Relaxed structures from a DFT study of the Σ41 (910)[001] symmetric tilt grain boundary in fcc Rh

They can include metastable forms and reference structures, such as a clean host or a free molecule. Learned potentials proposed many of the starting structures, and made any amorphous part.

One form of the boundary (Rh132), relaxed in r2SCAN:
132
Lattice="3.8006 0 0 0 17.208 0 0 0 28.1822" pbc="T T T"
Rh 1.9 9.639 0.18
Rh 0 7.811 0.337
Rh 1.9 5.981 0.501
Rh 0 4.093 0.676
Rh 1.9 2.168 0.85
Rh 0 0.231 1.043
Rh 1.9 15.481 1.316
Rh 0 13.55 1.602
Rh 1.9 11.68 1.905
Rh 0 9.857 2.161
Rh 1.9 8.04 2.341
Rh 0 6.191 2.445
Rh 1.9 4.313 2.528
Rh 0 2.37 2.664
Rh 1.9 0.425 2.859
Rh 0 15.724 3.12
Rh 1.9 13.786 3.449
Rh 0 11.888 3.903
Rh 1.9 10.099 4.236
Rh 0 8.233 4.33
Rh 0 4.462 4.416
Rh 1.9 6.344 4.383
Rh 1.9 2.58 4.452
Rh 0 0.602 4.64
Rh 1.9 15.899 4.981
Rh 0 14.115 5.143
Rh 1.9 12.239 6.003
Rh 1.9 0.845 6.303
Rh 0 2.633 6.308
Rh 1.9 4.509 6.308
Rh 0 6.418 6.311
Rh 1.9 8.337 6.314
Rh 0 10.288 6.323
Rh 0 13.978 7.451
Rh 1.9 15.844 7.599
Rh 0 0.561 7.95
Rh 1.9 2.569 8.158
Rh 0 4.454 8.201
Rh 1.9 6.335 8.241
Rh 0 8.237 8.291
Rh 1.9 10.127 8.337
Rh 0 11.859 8.798
Rh 1.9 13.754 9.164
Rh 0 15.675 9.456
Rh 1.9 0.391 9.728
Rh 0 2.342 9.936
Rh 1.9 4.291 10.087
Rh 0 6.174 10.178
Rh 1.9 8.018 10.287
Rh 0 9.817 10.484
Rh 1.9 11.647 10.722
Rh 0 13.525 11.013
Rh 1.9 15.453 11.28
Rh 0 0.201 11.544
Rh 1.9 2.137 11.748
Rh 0 4.065 11.933
Rh 1.9 5.958 12.116
Rh 0 7.778 12.301
Rh 1.9 9.602 12.458
Rh 0 11.45 12.655
Rh 1.9 13.326 12.892
Rh 0 15.235 13.101
Rh 1.9 17.187 13.339
Rh 0 1.946 13.589
Rh 1.9 3.856 13.805
Rh 0 5.723 14.051
Rh 1.9 7.569 14.271
Rh 0 9.397 14.428
Rh 1.9 11.227 14.592
Rh 0 13.115 14.767
Rh 1.9 15.04 14.941
Rh 0 16.977 15.134
Rh 1.9 1.727 15.407
Rh 0 3.658 15.693
Rh 1.9 5.528 15.996
Rh 0 7.351 16.252
Rh 1.9 9.168 16.432
Rh 0 11.017 16.536
Rh 1.9 12.895 16.619
Rh 0 14.838 16.755
Rh 1.9 16.783 16.95
Rh 0 1.484 17.211
Rh 1.9 3.422 17.54
Rh 0 5.32 17.994
Rh 1.9 7.109 18.327
Rh 0 8.975 18.421
Rh 1.9 10.864 18.475
Rh 0 12.747 18.507
Rh 1.9 14.628 18.543
Rh 0 16.606 18.731
Rh 1.9 1.309 19.073
Rh 0 3.093 19.234
Rh 1.9 4.969 20.094
Rh 0 6.92 20.414
Rh 1.9 8.871 20.405
Rh 0 10.79 20.402
Rh 1.9 12.699 20.399
Rh 0 14.575 20.399
Rh 1.9 16.363 20.394
Rh 0 3.23 21.542
Rh 1.9 1.364 21.69
Rh 0 16.647 22.042
Rh 1.9 14.639 22.249
Rh 1.9 10.873 22.332
Rh 0 12.754 22.292
Rh 1.9 7.081 22.428
Rh 0 8.971 22.382
Rh 0 5.349 22.889
Rh 1.9 3.454 23.255
Rh 0 1.533 23.547
Rh 1.9 16.817 23.82
Rh 0 14.866 24.027
Rh 1.9 12.917 24.179
Rh 0 11.034 24.269
Rh 1.9 9.19 24.378
Rh 0 7.391 24.575
Rh 1.9 5.561 24.814
Rh 0 3.683 25.104
Rh 1.9 1.755 25.371
Rh 0 17.007 25.635
Rh 1.9 15.071 25.839
Rh 0 13.143 26.024
Rh 1.9 11.25 26.207
Rh 0 9.43 26.392
Rh 1.9 7.606 26.549
Rh 0 5.758 26.747
Rh 1.9 3.882 26.983
Rh 0 1.973 27.192
Rh 1.9 0.021 27.43
Rh 0 15.262 27.68
Rh 1.9 13.352 27.896
Rh 0 11.485 28.143

One form of the boundary (Rh132), relaxed in r2SCAN:
132
Lattice="3.8006 0 0 0 17.208 0 0 0 28.182" pbc="T T T"
Rh 1.9 7.606 0.078
Rh 0 5.758 0.275
Rh 1.9 3.881 0.512
Rh 0 1.972 0.721
Rh 1.9 0.02 0.959
Rh 0 15.262 1.208
Rh 1.9 13.352 1.425
Rh 0 11.485 1.671
Rh 1.9 9.639 1.891
Rh 0 7.811 2.048
Rh 1.9 5.981 2.212
Rh 0 4.093 2.387
Rh 1.9 2.168 2.561
Rh 0 0.231 2.753
Rh 1.9 15.481 3.027
Rh 0 13.55 3.313
Rh 1.9 11.68 3.616
Rh 0 9.857 3.872
Rh 1.9 8.04 4.052
Rh 1.9 4.313 4.239
Rh 0 6.191 4.156
Rh 0 2.37 4.375
Rh 1.9 0.425 4.57
Rh 0 15.724 4.831
Rh 1.9 13.786 5.16
Rh 0 11.888 5.614
Rh 1.9 10.099 5.947
Rh 0 8.233 6.041
Rh 0 4.461 6.127
Rh 1.9 6.344 6.094
Rh 1.9 2.58 6.163
Rh 0 0.602 6.351
Rh 1.9 15.899 6.693
Rh 0 14.115 6.854
Rh 1.9 12.239 7.715
Rh 1.9 0.845 8.014
Rh 0 2.633 8.019
Rh 1.9 4.509 8.019
Rh 0 6.418 8.022
Rh 1.9 8.337 8.024
Rh 0 10.288 8.033
Rh 0 13.978 9.161
Rh 1.9 15.844 9.31
Rh 0 0.561 9.661
Rh 1.9 2.569 9.869
Rh 0 4.454 9.912
Rh 1.9 6.335 9.952
Rh 0 8.238 10.002
Rh 1.9 10.128 10.046
Rh 0 11.86 10.509
Rh 1.9 13.754 10.875
Rh 0 15.675 11.166
Rh 1.9 0.391 11.439
Rh 0 2.342 11.647
Rh 1.9 4.291 11.798
Rh 0 6.174 11.888
Rh 1.9 8.019 11.998
Rh 0 9.817 12.194
Rh 1.9 11.647 12.433
Rh 0 13.525 12.724
Rh 1.9 15.453 12.991
Rh 0 0.201 13.255
Rh 1.9 2.137 13.459
Rh 0 4.065 13.644
Rh 1.9 5.958 13.827
Rh 0 7.778 14.012
Rh 1.9 9.602 14.169
Rh 0 11.45 14.366
Rh 1.9 13.327 14.603
Rh 0 15.236 14.812
Rh 1.9 17.188 15.05
Rh 0 1.946 15.299
Rh 1.9 3.856 15.516
Rh 0 5.724 15.762
Rh 1.9 7.569 15.982
Rh 0 9.397 16.139
Rh 1.9 11.227 16.303
Rh 0 13.115 16.478
Rh 1.9 15.04 16.652
Rh 0 16.977 16.844
Rh 1.9 1.727 17.118
Rh 0 3.659 17.404
Rh 1.9 5.528 17.707
Rh 0 7.351 17.963
Rh 1.9 9.168 18.143
Rh 0 11.018 18.247
Rh 1.9 12.895 18.33
Rh 0 14.838 18.466
Rh 1.9 16.783 18.661
Rh 0 1.484 18.922
Rh 1.9 3.422 19.251
Rh 0 5.32 19.705
Rh 1.9 7.109 20.038
Rh 0 8.975 20.132
Rh 1.9 10.864 20.185
Rh 0 12.747 20.218
Rh 1.9 14.628 20.254
Rh 0 16.606 20.442
Rh 1.9 1.309 20.784
Rh 0 3.093 20.945
Rh 1.9 4.969 21.806
Rh 0 6.92 22.124
Rh 1.9 8.871 22.115
Rh 0 10.79 22.113
Rh 1.9 12.699 22.11
Rh 0 14.575 22.11
Rh 1.9 16.363 22.105
Rh 0 3.23 23.252
Rh 1.9 1.364 23.401
Rh 0 16.647 23.752
Rh 1.9 10.873 24.043
Rh 0 12.754 24.003
Rh 1.9 14.639 23.96
Rh 1.9 7.08 24.137
Rh 0 8.97 24.093
Rh 0 5.349 24.6
Rh 1.9 3.454 24.966
Rh 0 1.533 25.257
Rh 1.9 16.817 25.53
Rh 0 14.866 25.738
Rh 1.9 12.917 25.889
Rh 0 11.034 25.979
Rh 1.9 9.189 26.089
Rh 0 7.391 26.285
Rh 1.9 5.561 26.524
Rh 0 3.683 26.815
Rh 1.9 1.755 27.081
Rh 0 17.007 27.346
Rh 1.9 15.071 27.55
Rh 0 13.143 27.735
Rh 1.9 11.25 27.918
Rh 0 9.43 28.103

One form of the boundary (Rh130), relaxed in r2SCAN:
130
Lattice="3.8006 0 0 0 17.208 0 0 0 27.8263" pbc="T T T"
Rh 0 11.51 0.15
Rh 1.9 9.654 0.358
Rh 0 7.803 0.51
Rh 1.9 5.946 0.705
Rh 0 4.056 0.88
Rh 1.9 2.145 1.065
Rh 0 0.231 1.284
Rh 1.9 15.502 1.521
Rh 0 13.58 1.788
Rh 1.9 11.71 2.091
Rh 0 9.867 2.318
Rh 1.9 8.038 2.487
Rh 0 6.181 2.595
Rh 1.9 4.26 2.726
Rh 0 2.322 2.915
Rh 1.9 0.428 3.15
Rh 0 15.77 3.354
Rh 1.9 13.817 3.632
Rh 0 11.891 4.054
Rh 1.9 10.103 4.373
Rh 0 4.455 4.546
Rh 1.9 6.343 4.504
Rh 0 8.227 4.458
Rh 1.9 2.506 4.71
Rh 0 0.567 5.064
Rh 1.9 15.96 5.188
Rh 0 14.103 5.281
Rh 1.9 12.204 6.207
Rh 0 2.709 6.413
Rh 1.9 4.515 6.416
Rh 0 6.401 6.418
Rh 1.9 8.333 6.42
Rh 0 10.281 6.424
Rh 0 13.996 7.544
Rh 1.9 15.908 7.63
Rh 0 0.537 7.745
Rh 1.9 2.49 8.11
Rh 0 4.447 8.284
Rh 1.9 6.334 8.333
Rh 0 8.227 8.377
Rh 1.9 10.122 8.431
Rh 0 11.867 8.842
Rh 1.9 13.783 9.202
Rh 0 15.729 9.449
Rh 1.9 0.398 9.655
Rh 0 2.296 9.901
Rh 1.9 4.238 10.102
Rh 0 6.162 10.242
Rh 1.9 8.016 10.353
Rh 0 9.831 10.533
Rh 1.9 11.675 10.758
Rh 0 13.557 11.045
Rh 1.9 15.478 11.296
Rh 0 0.203 11.523
Rh 1.9 2.117 11.749
Rh 0 4.028 11.944
Rh 1.9 5.922 12.128
Rh 0 7.771 12.338
Rh 1.9 9.619 12.49
Rh 0 11.479 12.683
Rh 1.9 13.356 12.918
Rh 0 15.263 13.132
Rh 1.9 17.192 13.361
Rh 0 1.922 13.599
Rh 1.9 3.829 13.82
Rh 0 5.698 14.063
Rh 1.9 7.554 14.272
Rh 0 9.405 14.423
Rh 1.9 11.262 14.618
Rh 0 13.152 14.793
Rh 1.9 15.063 14.978
Rh 0 16.978 15.197
Rh 1.9 1.706 15.434
Rh 0 3.628 15.701
Rh 1.9 5.498 16.004
Rh 0 7.341 16.231
Rh 1.9 9.17 16.401
Rh 0 11.027 16.508
Rh 1.9 12.948 16.639
Rh 0 14.886 16.828
Rh 1.9 16.78 17.063
Rh 0 1.438 17.267
Rh 1.9 3.391 17.545
Rh 0 5.317 17.968
Rh 1.9 7.105 18.286
Rh 0 8.981 18.372
Rh 1.9 10.865 18.417
Rh 0 12.753 18.459
Rh 1.9 14.702 18.623
Rh 0 16.641 18.977
Rh 1.9 1.248 19.101
Rh 0 3.105 19.194
Rh 1.9 5.004 20.121
Rh 0 6.927 20.337
Rh 1.9 8.875 20.333
Rh 0 10.807 20.331
Rh 1.9 12.693 20.329
Rh 0 14.5 20.326
Rh 1.9 1.3 21.543
Rh 0 3.212 21.457
Rh 0 16.671 21.658
Rh 1.9 14.718 22.023
Rh 1.9 10.874 22.246
Rh 0 12.761 22.198
Rh 1.9 7.086 22.344
Rh 0 8.981 22.29
Rh 0 5.341 22.755
Rh 1.9 3.425 23.115
Rh 0 1.479 23.362
Rh 1.9 16.81 23.568
Rh 0 14.912 23.814
Rh 1.9 12.97 24.015
Rh 0 11.046 24.155
Rh 1.9 9.192 24.267
Rh 0 7.377 24.446
Rh 1.9 5.533 24.671
Rh 0 3.651 24.958
Rh 1.9 1.731 25.21
Rh 0 17.005 25.437
Rh 1.9 15.091 25.663
Rh 0 13.18 25.858
Rh 1.9 11.286 26.041
Rh 0 9.437 26.251
Rh 1.9 7.589 26.404
Rh 0 5.729 26.596
Rh 1.9 3.852 26.831
Rh 0 1.945 27.045
Rh 1.9 0.016 27.274
Rh 0 15.286 27.512
Rh 1.9 13.379 27.733

One form of the boundary (Rh132), relaxed in r2SCAN:
132
Lattice="3.8006 0 0 0 17.208 0 0 0 28.3318" pbc="T T T"
Rh 1.9 15.282 0.103
Rh 0 13.383 0.289
Rh 1.9 11.494 0.494
Rh 0 9.616 0.738
Rh 1.9 7.749 0.958
Rh 0 5.875 1.185
Rh 1.9 4 1.398
Rh 0 2.094 1.586
Rh 1.9 0.194 1.799
Rh 0 15.507 1.961
Rh 1.9 13.595 2.149
Rh 0 11.694 2.377
Rh 1.9 9.801 2.655
Rh 0 7.954 2.896
Rh 1.9 6.13 3.091
Rh 0 4.223 3.261
Rh 1.9 2.29 3.453
Rh 0 0.389 3.696
Rh 1.9 15.728 3.87
Rh 0 13.854 4.009
Rh 1.9 11.892 4.212
Rh 0 9.976 4.576
Rh 0 6.345 5.033
Rh 1.9 8.229 4.965
Rh 1.9 4.444 5.094
Rh 0 2.485 5.267
Rh 1.9 0.547 5.613
Rh 1.9 13.988 5.795
Rh 0 15.895 5.754
Rh 0 12.09 5.855
Rh 1.9 2.708 6.984
Rh 0 4.53 6.979
Rh 1.9 6.441 6.974
Rh 0 8.408 6.966
Rh 1.9 10.342 7.175
Rh 0 12.212 8.107
Rh 1.9 14.058 8.176
Rh 0 15.949 8.218
Rh 1.9 0.577 8.373
Rh 0 2.506 8.706
Rh 1.9 4.461 8.863
Rh 0 6.355 8.92
Rh 1.9 8.226 9.005
Rh 0 10.011 9.312
Rh 1.9 11.944 9.74
Rh 0 13.917 9.975
Rh 1.9 15.775 10.119
Rh 0 0.43 10.293
Rh 1.9 2.326 10.524
Rh 0 4.255 10.702
Rh 1.9 6.164 10.858
Rh 0 8.001 11.037
Rh 1.9 9.847 11.278
Rh 0 11.733 11.569
Rh 1.9 13.637 11.82
Rh 0 15.554 12.028
Rh 1.9 0.238 12.189
Rh 0 2.134 12.393
Rh 1.9 4.037 12.57
Rh 0 5.92 12.762
Rh 1.9 7.794 12.979
Rh 0 9.659 13.21
Rh 1.9 11.536 13.456
Rh 0 13.425 13.675
Rh 1.9 15.326 13.882
Rh 0 0.022 14.077
Rh 1.9 1.926 14.269
Rh 0 3.825 14.455
Rh 1.9 5.714 14.66
Rh 0 7.592 14.904
Rh 1.9 9.459 15.124
Rh 0 11.333 15.351
Rh 1.9 13.208 15.564
Rh 0 15.114 15.752
Rh 1.9 17.014 15.965
Rh 0 1.701 16.127
Rh 1.9 3.613 16.315
Rh 0 5.514 16.543
Rh 1.9 7.407 16.821
Rh 0 9.254 17.062
Rh 1.9 11.078 17.257
Rh 0 12.985 17.426
Rh 1.9 14.918 17.619
Rh 0 16.819 17.862
Rh 1.9 1.48 18.036
Rh 0 3.354 18.175
Rh 1.9 5.316 18.378
Rh 0 7.232 18.742
Rh 1.9 8.979 19.131
Rh 0 10.863 19.199
Rh 1.9 12.764 19.26
Rh 0 14.723 19.433
Rh 1.9 16.661 19.778
Rh 0 1.314 19.92
Rh 1.9 3.22 19.961
Rh 0 5.118 20.021
Rh 0 8.8 21.132
Rh 1.9 10.767 21.14
Rh 0 12.678 21.145
Rh 1.9 14.5 21.15
Rh 1.9 6.866 21.34
Rh 1.9 3.15 22.341
Rh 0 4.996 22.273
Rh 0 1.259 22.384
Rh 1.9 16.631 22.539
Rh 0 14.702 22.872
Rh 1.9 12.747 23.029
Rh 0 10.853 23.085
Rh 1.9 8.982 23.171
Rh 0 7.197 23.478
Rh 1.9 5.264 23.906
Rh 0 3.292 24.141
Rh 1.9 1.433 24.285
Rh 0 16.779 24.459
Rh 1.9 14.882 24.69
Rh 0 12.953 24.868
Rh 1.9 11.044 25.024
Rh 0 9.207 25.203
Rh 1.9 7.361 25.443
Rh 0 5.475 25.735
Rh 1.9 3.571 25.986
Rh 0 1.654 26.194
Rh 1.9 16.97 26.355
Rh 0 15.074 26.559
Rh 1.9 13.171 26.736
Rh 0 11.288 26.928
Rh 1.9 9.414 27.144
Rh 0 7.549 27.376
Rh 1.9 5.672 27.622
Rh 0 3.783 27.841
Rh 1.9 1.882 28.048
Rh 0 17.186 28.242

The cleaved cell (Rh132, net moment 2.2 μB), relaxed in r2SCAN:
132
Lattice="3.8006 0 0 0 17.208 0 0 0 41.1822" pbc="T T F"
Rh 0 14.101 6.863
Rh 1.901 15.943 7.048
Rh 0 0.61 7.244
Rh 1.901 2.528 7.448
Rh 0 4.414 7.664
Rh 1.901 6.287 7.872
Rh 0 8.162 8.074
Rh 1.901 10.038 8.265
Rh 0 11.932 8.411
Rh 1.901 13.79 8.579
Rh 0 15.737 8.842
Rh 1.901 0.447 9.054
Rh 0 2.32 9.247
Rh 1.901 4.213 9.471
Rh 0 6.099 9.691
Rh 1.901 7.971 9.894
Rh 0 9.847 10.073
Rh 1.901 11.732 10.268
Rh 0 13.614 10.471
Rh 1.901 15.518 10.691
Rh 0 0.219 10.915
Rh 1.901 2.126 11.141
Rh 0 4.013 11.365
Rh 1.901 5.89 11.595
Rh 0 7.749 11.824
Rh 1.901 9.612 11.999
Rh 0 11.491 12.168
Rh 1.901 13.375 12.368
Rh 0 15.272 12.543
Rh 1.901 17.204 12.766
Rh 0 1.931 13.022
Rh 1.901 3.819 13.261
Rh 0 5.694 13.527
Rh 1.901 7.552 13.764
Rh 0 9.396 13.935
Rh 1.901 11.247 14.083
Rh 0 13.149 14.24
Rh 1.901 15.071 14.399
Rh 0 16.988 14.584
Rh 1.901 1.716 14.857
Rh 0 3.64 15.15
Rh 1.901 5.512 15.463
Rh 0 7.339 15.729
Rh 1.901 9.17 15.907
Rh 0 11.031 16.011
Rh 1.901 12.919 16.087
Rh 0 14.861 16.221
Rh 1.901 16.795 16.41
Rh 0 1.486 16.676
Rh 1.901 3.414 17.007
Rh 0 5.306 17.459
Rh 1.901 7.106 17.78
Rh 0 8.975 17.89
Rh 1.901 10.868 17.942
Rh 0 12.755 17.974
Rh 1.901 14.635 18.011
Rh 0 16.609 18.2
Rh 1.901 1.304 18.543
Rh 0 3.083 18.709
Rh 1.901 4.967 19.511
Rh 0 6.911 19.89
Rh 1.901 8.863 19.869
Rh 0 10.787 19.867
Rh 1.901 12.703 19.866
Rh 0 14.58 19.866
Rh 1.901 16.365 19.862
Rh 0 3.201 21.016
Rh 1.901 1.353 21.167
Rh 0 16.649 21.509
Rh 1.901 14.642 21.714
Rh 0 8.962 21.84
Rh 1.901 10.871 21.791
Rh 0 12.758 21.754
Rh 1.901 7.071 21.914
Rh 0 5.318 22.353
Rh 1.901 3.425 22.741
Rh 0 1.516 23.033
Rh 1.901 16.815 23.299
Rh 0 14.88 23.497
Rh 1.901 12.932 23.639
Rh 0 11.041 23.719
Rh 1.901 9.182 23.834
Rh 0 7.362 24.024
Rh 1.901 5.528 24.282
Rh 0 3.647 24.597
Rh 1.901 1.732 24.874
Rh 0 17.013 25.131
Rh 1.901 15.095 25.321
Rh 0 13.175 25.482
Rh 1.901 11.266 25.642
Rh 0 9.42 25.806
Rh 1.901 7.573 25.984
Rh 0 5.709 26.213
Rh 1.901 3.83 26.48
Rh 0 1.932 26.724
Rh 1.901 0.017 26.957
Rh 0 15.3 27.177
Rh 1.901 13.399 27.355
Rh 0 11.516 27.54
Rh 1.901 9.636 27.725
Rh 0 7.77 27.908
Rh 1.901 5.91 28.124
Rh 0 4.019 28.364
Rh 1.901 2.119 28.596
Rh 0 0.22 28.814
Rh 1.901 15.524 29.049
Rh 0 13.624 29.248
Rh 1.901 11.733 29.435
Rh 0 9.854 29.64
Rh 1.901 7.982 29.835
Rh 0 6.113 30.034
Rh 1.901 4.229 30.248
Rh 0 2.34 30.466
Rh 1.901 0.442 30.7
Rh 0 15.761 30.928
Rh 1.901 13.862 31.148
Rh 0 11.967 31.338
Rh 1.901 10.078 31.539
Rh 0 8.192 31.743
Rh 1.901 6.309 31.943
Rh 0 4.448 32.124
Rh 1.901 2.544 32.33
Rh 0 0.614 32.596
Rh 1.901 15.964 32.775
Rh 0 14.059 32.939
Rh 1.901 12.161 33.144
Rh 0 10.274 33.349
Rh 1.901 8.388 33.55
Rh 0 6.508 33.757
Rh 1.901 4.609 33.944
Rh 0 2.748 34.135
Rh 1.901 0.916 34.319

The cleaved cell (Rh132, net moment 1.8 μB), relaxed in r2SCAN:
132
Lattice="3.8006 0 0 0 17.208 0 0 0 41.1822" pbc="T T F"
Rh 1.901 0.9 6.769
Rh 0 2.727 6.952
Rh 1.901 4.592 7.132
Rh 0 6.511 7.343
Rh 1.901 8.359 7.557
Rh 0 10.185 7.752
Rh 0 14.108 8.166
Rh 1.901 15.956 8.333
Rh 0 0.578 8.489
Rh 1.901 2.539 8.751
Rh 0 4.44 8.956
Rh 1.901 6.272 9.16
Rh 0 8.172 9.366
Rh 1.901 10.107 9.522
Rh 0 11.954 9.696
Rh 1.901 13.806 9.906
Rh 0 15.746 10.171
Rh 1.901 0.447 10.398
Rh 0 2.324 10.613
Rh 1.901 4.211 10.84
Rh 0 6.1 11.057
Rh 1.901 7.966 11.25
Rh 0 9.844 11.418
Rh 1.901 11.722 11.608
Rh 0 13.608 11.799
Rh 1.901 15.51 12.026
Rh 0 0.213 12.264
Rh 1.901 2.111 12.49
Rh 0 4.001 12.723
Rh 1.901 5.907 12.957
Rh 0 7.764 13.174
Rh 1.901 9.619 13.346
Rh 0 11.5 13.503
Rh 1.901 13.385 13.702
Rh 0 15.278 13.887
Rh 1.901 17.197 14.106
Rh 0 1.928 14.364
Rh 1.901 3.824 14.599
Rh 0 5.695 14.862
Rh 1.901 7.56 15.106
Rh 0 9.407 15.275
Rh 1.901 11.258 15.418
Rh 0 13.156 15.578
Rh 1.901 15.073 15.742
Rh 0 16.992 15.926
Rh 1.901 1.717 16.198
Rh 0 3.643 16.491
Rh 1.901 5.515 16.803
Rh 0 7.343 17.068
Rh 1.901 9.175 17.247
Rh 0 11.036 17.352
Rh 1.901 12.919 17.429
Rh 0 14.858 17.565
Rh 1.901 16.792 17.755
Rh 0 1.482 18.015
Rh 1.901 3.413 18.346
Rh 0 5.31 18.804
Rh 1.901 7.108 19.121
Rh 0 8.977 19.229
Rh 1.901 10.87 19.286
Rh 0 12.756 19.319
Rh 1.901 14.636 19.354
Rh 0 16.612 19.542
Rh 1.901 1.31 19.887
Rh 0 3.087 20.046
Rh 1.901 4.973 20.862
Rh 0 6.914 21.239
Rh 1.901 8.865 21.212
Rh 0 10.788 21.208
Rh 1.901 12.704 21.206
Rh 0 14.581 21.208
Rh 1.901 16.366 21.204
Rh 0 3.203 22.354
Rh 1.901 1.351 22.509
Rh 0 16.647 22.851
Rh 1.901 10.871 23.136
Rh 0 12.757 23.098
Rh 1.901 14.64 23.055
Rh 0 8.965 23.182
Rh 1.901 7.071 23.252
Rh 0 5.32 23.699
Rh 1.901 3.43 24.079
Rh 0 1.523 24.37
Rh 1.901 16.82 24.64
Rh 0 14.884 24.837
Rh 1.901 12.934 24.982
Rh 0 11.039 25.062
Rh 1.901 9.177 25.172
Rh 0 7.363 25.366
Rh 1.901 5.528 25.622
Rh 0 3.65 25.933
Rh 1.901 1.735 26.208
Rh 0 17.007 26.468
Rh 1.901 15.091 26.66
Rh 0 13.17 26.821
Rh 1.901 11.257 26.98
Rh 0 9.411 27.149
Rh 1.901 7.57 27.326
Rh 0 5.713 27.546
Rh 1.901 3.831 27.816
Rh 0 1.935 28.058
Rh 1.901 0.032 28.281
Rh 0 15.297 28.513
Rh 1.901 13.384 28.695
Rh 0 11.507 28.879
Rh 1.901 9.633 29.083
Rh 0 7.764 29.264
Rh 1.901 5.898 29.477
Rh 0 4.026 29.713
Rh 1.901 2.135 29.938
Rh 0 0.232 30.151
Rh 1.901 15.533 30.366
Rh 0 13.63 30.574
Rh 1.901 11.742 30.787
Rh 0 9.867 30.992
Rh 1.901 7.99 31.196
Rh 0 6.116 31.391
Rh 1.901 4.23 31.605
Rh 0 2.333 31.823
Rh 1.901 0.435 32.042
Rh 0 15.766 32.228
Rh 1.901 13.849 32.432
Rh 0 11.912 32.691
Rh 1.901 10.066 32.853
Rh 0 8.181 33.006
Rh 1.901 6.303 33.205
Rh 0 4.422 33.411
Rh 1.901 2.535 33.622
Rh 0 0.64 33.839
Rh 1.901 15.926 34.038
Rh 0 14.056 34.23
Rh 1.901 12.217 34.413
